Relaxed point defects in H2C5Si5 (P3m1)

Each is one defect in a periodic cell, named by the atoms that it adds and removes. Nearby atoms may have rearranged, and its site needn't be the most stable one. Unless it was free, the lattice is the bulk crystal's, which may come from another functional.

Si in place of one C atom (C44H18Si46, charge +5, atomic moments summing to 0.5 μB), loosely relaxed in r2SCAN+rVV10:
108
Lattice="9.2382 0 0 4.6191 8.0005 0 0 0 14.9639" pbc="T T T"
H 13.844 7.988 0.009
C 4.61 2.657 1.097
C 7.691 2.671 1.091
C 10.769 2.67 1.091
C 6.161 5.318 1.092
C 9.232 5.327 1.097
C 12.303 5.32 1.094
C 7.699 7.986 1.092
C 10.762 7.988 1.094
C 13.849 7.992 1.117
Si 1.555 0.894 1.606
Si 7.663 0.897 1.608
Si 4.611 6.18 1.608
Si 4.607 0.883 1.661
Si 3.073 3.541 1.661
Si 6.142 3.541 1.66
Si 9.227 3.554 1.659
Si 7.694 6.207 1.659
Si 10.763 6.209 1.658
C 1.541 0.885 3.58
C 4.602 0.879 3.586
C 7.668 0.891 3.584
C 3.068 3.536 3.586
C 6.138 3.537 3.582
C 9.224 3.546 3.586
C 4.609 6.186 3.585
C 7.686 6.207 3.586
C 10.766 6.21 3.586
Si 13.844 7.987 3.735
Si 4.606 2.653 4.196
Si 7.685 2.679 4.164
Si 10.763 2.672 4.162
Si 6.166 5.306 4.162
Si 9.229 5.324 4.178
Si 12.292 5.308 4.154
Si 7.699 7.979 4.159
Si 10.75 7.984 4.153
C 3.073 0.01 6.092
C 6.138 0.022 6.085
C 1.551 2.661 6.094
C 4.604 2.651 6.126
C 7.648 2.69 6.091
C 3.086 5.285 6.084
C 6.154 5.266 6.089
C 9.231 5.326 6.111
Si 9.2 2.046 6.718
Si 4.622 4.411 6.749
Si 7.701 4.443 6.735
Si 10.755 4.438 6.742
Si 6.363 6.933 6.708
Si 12.054 6.943 6.712
Si 9.224 7.088 6.745
Si 3.08 1.778 6.753
Si 6.14 1.793 6.75
Si 0.021 0.019 7.735
C 6.155 1.795 8.65
C 4.628 4.436 8.649
C 7.699 4.45 8.637
C 10.797 4.452 8.639
C 9.249 7.132 8.639
C 12.4 7.165 8.617
C 9.253 1.749 8.684
C 3.095 1.791 8.653
C 6.125 7.153 8.667
Si 4.629 0.911 9.312
Si 3.098 3.561 9.312
Si 6.165 3.564 9.314
Si 9.251 3.618 9.322
Si 7.752 6.212 9.316
Si 10.748 6.211 9.305
Si 1.65 0.963 9.417
Si 7.615 0.977 9.405
Si 4.645 6.113 9.401
C 4.635 0.909 11.199
C 7.711 0.909 11.24
C 3.098 3.57 11.2
C 6.176 3.572 11.202
C 9.257 3.575 11.191
C 4.636 6.232 11.236
C 7.714 6.243 11.183
C 10.807 6.247 11.166
C 1.559 0.907 11.252
Si 6.154 1.803 11.848
Si 9.251 1.811 11.847
Si 4.634 4.437 11.847
Si 7.709 4.46 11.818
Si 10.801 4.463 11.809
Si 6.185 7.116 11.844
Si 9.258 7.133 11.806
Si 12.325 7.121 11.837
Si 3.112 1.803 11.851
H 3.116 1.804 13.338
H 6.15 1.801 13.335
H 9.239 1.829 13.333
H 4.631 4.435 13.334
H 7.728 4.478 13.305
H 10.776 4.502 13.296
H 6.198 7.092 13.33
H 9.273 7.087 13.292
H 12.299 7.102 13.323
H 4.608 2.656 14.958
H 7.686 2.682 14.951
H 10.772 2.683 14.95
H 6.168 5.309 14.952
H 9.23 5.326 14.956
H 12.293 5.309 14.953
H 7.712 7.982 14.951
H 10.748 7.985 14.953

Si in place of one H atom (C45H17Si46, charge +1), loosely relaxed in r2SCAN+rVV10:
108
Lattice="9.2382 0 0 4.6191 8.0005 0 0 0 14.9639" pbc="T T T"
H 3.076 0.003 0.022
H 6.081 0.001 0.048
H 4.597 2.671 0.031
H 7.643 2.732 0.041
H 10.78 2.698 0.027
H 6.152 5.324 0.019
H 9.233 5.332 0.026
H 12.283 5.305 0.026
C 3.061 0.001 1.125
C 9.224 0.003 1.094
C 4.602 2.67 1.134
C 7.681 2.682 1.145
C 10.761 2.674 1.13
C 6.147 5.34 1.121
C 9.223 5.339 1.128
C 12.298 5.335 1.129
C 6.135 -0.001 1.154
Si 1.537 0.899 1.711
Si 4.587 0.896 1.728
Si 3.063 3.555 1.724
Si 6.126 3.566 1.727
Si 9.228 3.568 1.726
Si 4.601 6.204 1.707
Si 7.684 6.223 1.713
Si 10.756 6.212 1.727
Si 7.637 0.916 1.788
C 1.522 0.883 3.606
C 4.602 0.885 3.62
C 7.681 0.887 3.644
C 3.065 3.549 3.619
C 6.141 3.551 3.619
C 9.223 3.552 3.618
C 4.603 6.22 3.604
C 7.684 6.217 3.61
C 10.764 6.217 3.619
Si 4.607 2.663 4.241
Si 7.686 2.678 4.247
Si 10.766 2.664 4.235
Si 6.149 5.333 4.231
Si 9.225 5.332 4.236
Si 12.306 5.329 4.235
Si 4.615 7.993 4.237
Si 7.686 7.994 4.232
Si 10.754 7.991 4.248
C 1.535 2.658 6.125
C 4.619 2.659 6.128
C 7.693 2.663 6.132
C 3.078 5.329 6.124
C 6.153 5.329 6.119
C 9.232 5.329 6.125
C 7.692 7.996 6.12
C 10.772 7.995 6.132
C 13.853 7.995 6.124
Si 3.081 1.774 6.737
Si 6.16 1.773 6.749
Si 9.236 1.773 6.742
Si 4.62 4.438 6.738
Si 7.695 4.446 6.74
Si 10.778 4.44 6.733
Si 6.16 7.106 6.735
Si 9.232 7.108 6.741
Si 12.317 7.108 6.741
C 3.091 1.773 8.628
C 6.172 1.768 8.648
C 9.244 1.771 8.639
C 4.628 4.434 8.629
C 7.7 4.444 8.633
C 10.786 4.438 8.624
C 6.167 7.105 8.624
C 9.239 7.108 8.634
C 12.324 7.107 8.639
Si 1.558 0.884 9.232
Si 3.089 3.551 9.247
Si 9.246 3.56 9.236
Si 4.634 6.212 9.233
Si 10.78 6.216 9.237
Si 4.63 0.885 9.256
Si 7.712 0.882 9.267
Si 6.17 3.55 9.255
Si 7.704 6.221 9.256
C 1.573 0.883 11.127
C 9.252 3.57 11.132
C 4.647 6.206 11.126
C 10.778 6.213 11.134
C 4.643 0.885 11.16
C 7.736 0.873 11.219
C 6.18 3.547 11.159
C 3.095 3.553 11.154
C 7.709 6.223 11.176
Si 3.101 1.772 11.75
Si 9.3 1.8 11.696
Si 10.79 4.44 11.747
Si 12.334 7.049 11.699
Si 6.159 7.114 11.733
Si 6.171 1.774 11.774
Si 4.637 4.433 11.751
Si 7.711 4.438 11.759
Si 9.253 7.11 11.76
H 3.074 1.76 13.246
H 9.506 1.897 13.207
H 10.77 4.446 13.242
H 4.633 4.462 13.247
H 12.353 6.81 13.203
H 6.066 7.165 13.244
H 6.136 1.794 13.271
H 7.727 4.412 13.257
H 9.278 7.106 13.258
Si 8.551 0.398 14.429

Si in place of one H atom (C45H17Si46, charge +3), loosely relaxed in r2SCAN+rVV10:
108
Lattice="9.2382 0 0 4.6191 8.0005 0 0 0 14.9639" pbc="T T T"
H 4.611 2.663 0.025
H 7.668 2.705 0.014
H 10.793 2.7 0.017
H 6.176 5.286 0.016
H 9.232 5.332 0.021
H 12.286 5.291 0.02
H 7.734 7.997 0.019
H 10.725 7.995 0.02
C 13.853 7.997 1.023
C 4.613 2.664 1.128
C 7.695 2.671 1.117
C 10.769 2.67 1.12
C 6.16 5.328 1.119
C 9.233 5.332 1.124
C 12.306 5.33 1.123
C 7.695 7.994 1.122
C 10.768 7.995 1.123
Si 1.565 0.904 1.707
Si 4.609 0.888 1.718
Si 7.656 0.906 1.704
Si 3.073 3.547 1.717
Si 6.146 3.547 1.715
Si 9.229 3.56 1.713
Si 4.612 6.178 1.703
Si 7.697 6.214 1.713
Si 10.763 6.214 1.714
C 1.524 0.88 3.598
C 4.607 0.883 3.615
C 7.69 0.88 3.596
C 3.068 3.549 3.615
C 6.145 3.549 3.613
C 9.225 3.552 3.612
C 4.607 6.22 3.596
C 7.687 6.215 3.612
C 10.766 6.216 3.613
Si 4.609 2.662 4.224
Si 7.69 2.668 4.219
Si 10.766 2.668 4.22
Si 6.153 5.328 4.22
Si 9.229 5.33 4.226
Si 12.303 5.328 4.222
Si 7.692 7.992 4.22
Si 10.764 7.992 4.222
Si 13.847 7.996 4.215
C 6.148 -0.001 6.13
C 4.608 2.664 6.125
C 7.687 2.664 6.127
C 10.769 2.664 6.127
C 6.147 5.33 6.128
C 9.228 5.332 6.134
C 12.309 5.33 6.13
C 7.689 8 6.128
C 13.847 7.998 6.126
Si 3.076 1.78 6.724
Si 6.146 1.781 6.724
Si 9.23 1.783 6.715
Si 4.611 4.438 6.724
Si 7.692 4.446 6.729
Si 10.77 4.445 6.73
Si 6.155 7.109 6.715
Si 9.23 7.111 6.73
Si 12.306 7.109 6.717
C 3.079 1.784 8.64
C 6.144 1.785 8.64
C 4.613 4.438 8.641
C 6.156 7.111 8.65
C 9.231 1.785 8.651
C 7.691 4.448 8.661
C 10.772 4.447 8.66
C 9.231 7.115 8.661
C 12.308 7.112 8.655
Si 1.551 0.902 9.194
Si 7.676 0.905 9.193
Si 9.233 3.574 9.245
Si 4.617 6.207 9.195
Si 7.703 6.222 9.248
Si 10.761 6.22 9.247
Si 4.613 0.896 9.262
Si 3.076 3.558 9.261
Si 6.153 3.56 9.26
C 1.548 0.903 11.161
C 4.616 0.898 11.18
C 7.683 0.905 11.16
C 3.078 3.563 11.18
C 6.156 3.563 11.178
C 9.235 3.572 11.221
C 4.617 6.216 11.159
C 7.7 6.229 11.225
C 10.771 6.228 11.221
Si 9.234 1.781 11.528
Si 6.148 7.121 11.55
Si 12.317 7.12 11.526
Si 3.093 1.795 11.787
Si 6.132 1.796 11.787
Si 4.615 4.426 11.785
Si 7.671 4.439 11.821
Si 10.796 4.439 11.823
Si 9.235 7.145 11.824
H 3.036 1.761 13.28
H 6.19 1.764 13.279
H 7.674 4.437 13.31
H 10.788 4.444 13.311
H 4.615 4.495 13.278
H 9.238 7.136 13.313
H 9.234 1.357 13.43
H 5.792 7.329 13.412
H 12.679 7.318 13.433
Si 13.842 8 14.205

Si in place of one H atom (C45H17Si46, charge -1), loosely relaxed in r2SCAN+rVV10:
108
Lattice="9.2382 0 0 4.6191 8.0005 0 0 0 14.9639" pbc="T T T"
H 3.095 0.011 0.035
H 6.164 0.006 0.047
H 1.542 2.67 0.029
H 4.652 2.666 0.03
H 7.693 2.709 0.049
H 6.169 5.341 0.036
H 9.254 5.343 0.035
H 12.332 5.365 0.03
H 4.659 7.973 0.047
C 3.095 0.01 1.138
C 1.55 2.675 1.133
C 4.634 2.677 1.137
C 3.094 5.345 1.137
C 6.174 5.344 1.139
C 9.253 5.344 1.138
C 0.02 0.005 1.155
C 6.169 0.007 1.152
C 7.711 2.684 1.156
Si 1.555 0.897 1.722
Si 4.629 0.899 1.721
Si 7.708 0.896 1.723
Si 3.09 3.563 1.709
Si 6.166 3.566 1.724
Si 9.251 3.566 1.722
Si 4.63 6.225 1.724
Si 7.711 6.23 1.719
Si 10.791 6.228 1.721
C 1.55 0.895 3.62
C 4.628 0.895 3.62
C 7.708 0.894 3.62
C 3.087 3.559 3.613
C 6.166 3.562 3.621
C 9.249 3.561 3.62
C 4.628 6.225 3.621
C 7.708 6.228 3.62
C 10.788 6.226 3.62
Si 0.012 0.006 4.238
Si 3.092 0.009 4.239
Si 6.17 0.007 4.238
Si 1.552 2.674 4.24
Si 4.629 2.676 4.238
Si 7.71 2.675 4.237
Si 3.092 5.338 4.239
Si 6.17 5.34 4.241
Si 9.252 5.34 4.239
C 0.014 0.007 6.124
C 3.094 0.011 6.126
C 6.173 0.008 6.123
C 1.554 2.676 6.128
C 4.632 2.678 6.124
C 7.712 2.675 6.123
C 3.095 5.339 6.125
C 6.173 5.342 6.127
C 9.255 5.341 6.126
Si 6.173 1.789 6.748
Si 9.251 1.786 6.747
Si 7.716 4.455 6.746
Si 6.176 7.123 6.746
Si 9.255 7.122 6.747
Si 12.333 7.12 6.749
Si 3.097 1.792 6.753
Si 4.635 4.455 6.756
Si 10.798 4.455 6.754
C 3.1 1.796 8.638
C 6.172 1.791 8.624
C 9.249 1.785 8.632
C 4.64 4.458 8.643
C 7.718 4.457 8.626
C 10.802 4.456 8.641
C 6.179 7.124 8.625
C 9.258 7.124 8.623
C 12.334 7.117 8.626
Si 1.561 0.902 9.249
Si 4.643 0.9 9.265
Si 7.699 0.891 9.274
Si 3.107 3.574 9.285
Si 6.187 3.564 9.271
Si 9.258 3.569 9.252
Si 4.64 6.245 9.271
Si 7.723 6.238 9.255
Si 10.799 6.242 9.27
C 1.567 0.904 11.138
C 4.633 0.895 11.141
C 7.672 0.884 11.1
C 6.199 3.589 11.15
C 9.264 3.574 11.143
C 7.729 6.241 11.143
C 10.788 6.238 11.149
C 3.116 3.58 11.2
C 4.669 6.244 11.15
Si 9.248 1.782 11.666
Si 9.264 7.129 11.74
Si 3.107 1.782 11.772
Si 4.67 4.476 11.795
Si 7.725 4.459 11.754
Si 10.794 4.469 11.78
Si 6.185 7.13 11.755
Si 6.089 1.862 11.902
Si 12.36 6.999 11.921
H 5.266 2.251 13.137
H 12.289 6.044 13.125
H 7.74 4.505 13.249
H 6.236 7.122 13.249
H 9.244 7.124 13.241
Si 7.895 0.981 13.254
H 3.036 1.723 13.26
H 10.701 4.419 13.266
H 4.749 4.509 13.278

Si in place of one H atom (C45H17Si46, charge +2, atomic moments summing to 0.5 μB), loosely relaxed in r2SCAN+rVV10:
108
Lattice="9.2382 0 0 4.6191 8.0005 0 0 0 14.9639" pbc="T T T"
H 3.105 0.012 0.025
H 6.107 0.01 0.024
H 4.606 2.673 0.028
H 7.669 2.708 0.018
H 10.784 2.704 0.02
H 6.159 5.305 0.024
H 9.228 5.347 0.024
H 12.295 5.31 0.026
C 3.07 0.008 1.128
C 6.147 0.008 1.128
C 9.227 0.02 1.063
C 4.609 2.677 1.131
C 7.69 2.686 1.121
C 10.766 2.684 1.123
C 6.152 5.343 1.127
C 9.229 5.346 1.127
C 12.305 5.344 1.13
Si 1.554 0.919 1.713
Si 4.606 0.9 1.721
Si 7.657 0.921 1.71
Si 3.069 3.561 1.719
Si 6.142 3.56 1.719
Si 9.226 3.572 1.714
Si 4.607 6.195 1.726
Si 7.693 6.227 1.717
Si 10.76 6.228 1.718
C 1.523 0.89 3.603
C 4.604 0.892 3.616
C 7.686 0.89 3.602
C 3.064 3.557 3.615
C 6.143 3.557 3.615
C 9.223 3.56 3.612
C 4.605 6.227 3.612
C 7.684 6.224 3.614
C 10.763 6.225 3.615
Si 3.07 0.001 4.229
Si 6.143 0.001 4.228
Si 9.226 0.006 4.225
Si 4.606 2.671 4.231
Si 7.688 2.675 4.227
Si 10.764 2.675 4.227
Si 6.153 5.334 4.232
Si 9.226 5.338 4.231
Si 12.3 5.335 4.232
C 3.068 0.004 6.127
C 6.15 0.004 6.127
C 9.227 0.002 6.125
C 4.609 2.671 6.126
C 7.687 2.669 6.125
C 10.768 2.669 6.126
C 6.149 5.334 6.13
C 9.228 5.336 6.131
C 12.306 5.334 6.131
Si 3.075 1.785 6.731
Si 6.147 1.785 6.731
Si 9.23 1.785 6.725
Si 4.611 4.447 6.737
Si 7.694 4.447 6.738
Si 10.768 4.447 6.739
Si 6.153 7.113 6.729
Si 9.231 7.117 6.734
Si 12.308 7.114 6.73
C 3.079 1.786 8.636
C 6.149 1.787 8.636
C 9.233 1.782 8.64
C 4.614 4.447 8.643
C 6.158 7.112 8.643
C 9.234 7.117 8.644
C 12.309 7.113 8.644
C 7.696 4.444 8.655
C 10.77 4.444 8.656
Si 1.549 0.898 9.211
Si 7.684 0.899 9.211
Si 4.617 6.222 9.233
Si 7.705 6.223 9.248
Si 10.767 6.223 9.25
Si 4.616 0.896 9.254
Si 3.079 3.562 9.261
Si 6.153 3.562 9.261
Si 9.236 3.56 9.256
C 1.556 0.897 11.143
C 7.684 0.898 11.142
C 4.62 0.895 11.168
C 9.239 3.544 11.233
C 3.083 3.566 11.173
C 6.157 3.566 11.173
C 4.621 6.236 11.175
C 7.713 6.218 11.177
C 10.768 6.219 11.18
Si 9.237 1.741 11.596
Si 6.179 7.119 11.657
Si 12.298 7.121 11.657
Si 3.092 1.792 11.768
Si 6.143 1.792 11.768
Si 4.618 4.444 11.778
Si 7.68 4.443 11.8
Si 10.795 4.442 11.802
Si 9.238 7.126 11.786
H 3.045 1.761 13.264
H 6.19 1.762 13.264
H 4.617 4.471 13.275
H 7.665 4.468 13.293
H 10.805 4.464 13.294
H 9.234 7.119 13.279
H 6.09 7.266 13.267
H 12.391 7.269 13.27
H 9.24 1.178 13.37
Si 4.613 7.764 14.247

C in place of one Si atom (C46H18Si44, charge -2), loosely relaxed in r2SCAN+rVV10:
108
Lattice="9.2382 0 0 4.6191 8.0005 0 0 0 14.9639" pbc="T T T"
H 3.093 0.012 0.042
H 6.194 0.018 0.043
H 1.563 2.678 0.033
H 4.699 2.682 0.035
H 9.257 5.335 0.042
H 3.134 5.393 0.034
H 0.019 0.006 0.051
H 7.714 2.677 0.051
H 6.153 5.328 0.068
C 3.103 0.015 1.145
C 6.187 0.014 1.146
C 1.576 2.686 1.136
C 4.663 2.682 1.137
C 9.264 5.344 1.145
C 3.116 5.362 1.137
C 0.029 0.019 1.154
C 7.731 2.68 1.153
C 6.181 5.345 1.172
Si 1.563 0.91 1.745
Si 4.641 0.902 1.731
Si 7.723 0.901 1.747
Si 3.12 3.577 1.718
Si 9.27 3.56 1.745
Si 7.722 6.233 1.738
Si 10.803 6.231 1.731
Si 6.195 3.559 1.766
Si 4.643 6.248 1.765
C 1.556 0.914 3.627
C 4.63 0.896 3.618
C 7.709 0.891 3.634
C 3.129 3.582 3.585
C 9.271 3.553 3.627
C 7.716 6.229 3.626
C 10.793 6.224 3.618
C 6.205 3.551 3.663
C 4.641 6.261 3.662
Si 3.086 0.015 4.25
Si 6.162 0 4.251
Si 9.256 0.064 4.314
Si 7.764 2.647 4.314
Si 1.591 2.694 4.294
Si 4.644 2.679 4.258
Si 3.104 5.347 4.258
Si 6.179 5.343 4.261
Si 9.256 5.328 4.25
C 3.074 0.009 6.127
C 1.671 2.74 6.072
C 4.662 2.654 6.131
C 6.165 5.335 6.133
C 9.244 5.319 6.128
C 12.329 5.378 6.131
C 10.742 7.978 6.124
C 9.167 0.141 6.224
C 7.782 2.529 6.224
Si 3.06 1.824 6.696
Si 4.618 4.445 6.72
Si 7.73 4.386 6.734
Si 10.807 4.403 6.697
Si 9.218 7.099 6.723
Si 6.126 7.169 6.733
Si 6.191 1.74 6.76
Si 12.304 7.159 6.759
C 8.631 1.428 6.996
C 9.155 1.729 8.459
C 3.063 1.771 8.607
C 6.103 1.762 8.643
C 4.606 4.438 8.618
C 7.68 4.43 8.62
C 10.761 4.434 8.606
C 6.136 7.105 8.619
C 9.212 7.097 8.622
C 12.277 7.07 8.644
Si 1.49 0.91 9.147
Si 9.229 3.505 9.147
Si 4.581 0.881 9.23
Si 7.66 0.867 9.152
Si 3.059 3.545 9.21
Si 6.135 3.536 9.223
Si 4.589 6.214 9.223
Si 7.678 6.213 9.22
Si 10.751 6.196 9.229
C 1.49 0.891 11.076
C 4.581 0.873 11.145
C 7.659 0.87 11.117
C 3.059 3.548 11.127
C 6.136 3.545 11.136
C 9.212 3.517 11.076
C 4.595 6.213 11.135
C 7.671 6.21 11.13
C 10.743 6.202 11.143
Si 3.029 1.763 11.702
Si 6.13 1.758 11.722
Si 9.192 1.754 11.698
Si 4.595 4.433 11.728
Si 7.683 4.42 11.702
Si 10.738 4.412 11.703
Si 6.128 7.115 11.701
Si 9.204 7.094 11.735
Si 12.284 7.101 11.72
H 2.993 1.748 13.202
H 6.125 1.769 13.224
H 9.222 1.77 13.197
H 4.592 4.431 13.228
H 7.727 4.414 13.202
H 10.708 4.389 13.202
H 9.196 7.088 13.235
H 12.29 7.091 13.222
H 6.145 7.156 13.201

C in place of one H atom (C46H17Si45, charge -1), loosely relaxed in r2SCAN+rVV10:
108
Lattice="9.2382 0 0 4.6191 8.0005 0 0 0 14.9639" pbc="T T T"
H 3.092 0.003 0.028
H 6.179 0.011 0.023
H 9.229 0.012 0.02
H 4.643 2.673 0.035
H 7.705 2.668 0.022
H 10.777 2.678 0.017
H 6.169 5.346 0.03
H 9.244 5.352 0.03
H 12.324 5.382 0.024
C 0.008 0.013 1.124
C 3.09 0.011 1.131
C 6.168 0.013 1.127
C 4.627 2.681 1.138
C 7.706 2.679 1.127
C 10.782 2.678 1.12
C 3.087 5.348 1.129
C 6.169 5.347 1.132
C 9.246 5.348 1.132
Si 1.546 0.898 1.706
Si 4.626 0.9 1.712
Si 7.705 0.898 1.708
Si 3.083 3.568 1.699
Si 6.164 3.566 1.713
Si 9.243 3.567 1.709
Si 4.624 6.232 1.709
Si 7.705 6.233 1.718
Si 10.785 6.233 1.711
C 1.545 0.897 3.608
C 4.622 0.897 3.612
C 7.702 0.897 3.61
C 3.081 3.564 3.595
C 6.162 3.566 3.613
C 9.243 3.565 3.611
C 4.624 6.229 3.61
C 7.703 6.231 3.621
C 10.781 6.229 3.612
Si 0.008 0.009 4.228
Si 3.086 0.013 4.239
Si 6.164 0.009 4.231
Si 1.553 2.68 4.227
Si 4.619 2.681 4.227
Si 7.705 2.678 4.231
Si 3.087 5.337 4.226
Si 6.164 5.344 4.241
Si 9.247 5.344 4.241
C 0.012 0.01 6.112
C 3.089 0.014 6.134
C 6.167 0.011 6.114
C 1.56 2.682 6.114
C 4.62 2.685 6.114
C 7.707 2.68 6.116
C 3.092 5.334 6.11
C 6.168 5.346 6.134
C 9.249 5.346 6.137
Si 6.157 1.797 6.728
Si 9.262 1.796 6.723
Si 12.33 7.11 6.725
Si 3.094 1.794 6.763
Si 4.63 4.458 6.763
Si 7.709 4.455 6.757
Si 10.797 4.458 6.755
Si 6.168 7.129 6.757
Si 9.254 7.13 6.761
C 6.152 1.803 8.591
C 9.263 1.799 8.588
C 7.71 4.455 8.649
C 6.173 7.129 8.649
C 12.331 7.11 8.581
C 3.099 1.792 8.667
C 4.639 4.461 8.661
C 10.799 4.461 8.652
C 9.257 7.133 8.653
Si 7.696 0.906 9.167
Si 1.544 0.907 9.276
Si 4.66 0.916 9.297
Si 6.18 3.548 9.294
Si 3.104 3.576 9.293
Si 9.256 3.561 9.255
Si 7.72 6.239 9.274
Si 4.624 6.258 9.293
Si 10.813 6.253 9.278
C 7.894 0.748 10.878
C 1.577 0.903 11.208
C 4.673 0.914 11.21
C 6.199 3.546 11.196
C 9.26 3.546 11.171
C 3.115 3.577 11.207
C 4.669 6.233 11.19
C 7.741 6.235 11.167
C 10.818 6.252 11.176
Si 9.191 1.727 11.631
Si 3.111 1.791 11.806
Si 7.727 4.447 11.769
Si 4.664 4.474 11.803
Si 10.799 4.465 11.785
Si 6.193 7.108 11.777
Si 9.284 7.126 11.772
Si 12.365 7.106 11.931
Si 6.05 1.884 12.102
C 7.627 0.967 12.424
H 3.073 1.771 13.298
H 10.747 4.443 13.277
H 4.687 4.482 13.292
H 7.742 4.473 13.266
H 12.348 6.365 13.274
H 6.227 7.097 13.275
H 9.259 7.104 13.271
H 5.375 2.243 13.386

C in place of one H atom (C46H17Si45, charge -3), loosely relaxed in r2SCAN+rVV10:
108
Lattice="9.2382 0 0 4.6191 8.0005 0 0 0 14.9639" pbc="T T T"
H 3.059 0.027 0.067
H 6.168 0.024 0.065
H 9.238 0.041 0.089
H 4.617 2.669 0.066
H 6.161 5.348 0.068
H 9.236 5.345 0.057
H 12.311 5.35 0.067
C 3.072 0.014 1.17
C 6.159 0.014 1.168
C 9.236 0.003 1.202
C 4.618 2.683 1.168
C 7.692 2.681 1.207
C 10.781 2.68 1.207
C 6.156 5.343 1.171
C 9.237 5.343 1.16
C 12.318 5.345 1.169
Si 4.613 0.905 1.728
Si 1.525 0.955 1.714
Si 7.702 0.955 1.711
Si 3.027 3.535 1.703
Si 6.203 3.535 1.705
Si 9.234 3.509 1.658
Si 4.615 6.239 1.742
Si 7.696 6.229 1.729
Si 10.772 6.229 1.729
C 4.611 0.904 3.641
C 3.086 3.58 3.644
C 6.135 3.58 3.646
C 9.229 3.584 3.642
C 4.612 6.231 3.648
C 7.692 6.233 3.639
C 10.771 6.233 3.639
C 1.531 0.883 3.653
C 7.69 0.883 3.653
Si 3.066 0.016 4.239
Si 6.161 0.015 4.24
Si 9.232 0.014 4.24
Si 4.614 2.7 4.237
Si 7.696 2.688 4.195
Si 10.77 2.688 4.194
Si 6.149 5.342 4.239
Si 9.234 5.334 4.235
Si 12.318 5.343 4.239
C 3.08 0.021 6.143
C 6.153 0.021 6.143
C 9.236 0.019 6.146
C 4.616 2.69 6.142
C 7.694 2.688 6.126
C 10.777 2.688 6.125
C 6.159 5.36 6.141
C 9.236 5.36 6.142
C 12.314 5.359 6.141
Si 3.077 1.807 6.739
Si 6.16 1.808 6.739
Si 9.239 1.806 6.738
Si 4.62 4.473 6.748
Si 7.7 4.465 6.741
Si 10.778 4.464 6.74
Si 6.159 7.138 6.751
Si 9.238 7.136 6.751
Si 12.318 7.137 6.75
C 3.085 1.812 8.63
C 6.158 1.813 8.629
C 9.241 1.806 8.633
C 4.622 4.482 8.648
C 7.701 4.473 8.634
C 10.784 4.472 8.631
C 6.161 7.141 8.643
C 9.241 7.142 8.64
C 12.319 7.14 8.641
Si 1.55 0.924 9.264
Si 4.624 0.925 9.255
Si 7.697 0.923 9.26
Si 3.084 3.589 9.262
Si 6.166 3.59 9.263
Si 9.245 3.587 9.265
Si 4.623 6.266 9.282
Si 7.704 6.253 9.265
Si 10.782 6.252 9.264
C 1.569 0.927 11.13
C 4.626 0.93 11.146
C 7.683 0.927 11.125
C 9.25 3.586 11.132
C 7.706 6.258 11.148
C 10.786 6.255 11.147
C 3.089 3.599 11.158
C 6.167 3.599 11.161
C 4.627 6.275 11.19
Si 9.243 7.143 11.738
Si 3.079 1.812 11.755
Si 6.17 1.811 11.755
Si 9.24 1.767 11.828
Si 4.626 4.487 11.768
Si 7.725 4.472 11.764
Si 10.766 4.474 11.759
Si 6.166 7.173 11.802
Si 12.322 7.177 11.8
H 3.121 1.811 13.243
H 6.123 1.805 13.243
H 10.778 4.488 13.248
H 9.244 7.154 13.234
H 4.621 4.461 13.26
H 7.714 4.487 13.253
H 6.286 7.057 13.275
H 12.194 7.075 13.272
C 9.23 1.426 13.529
H 8.327 1.691 14.095
H 10.117 1.714 14.112
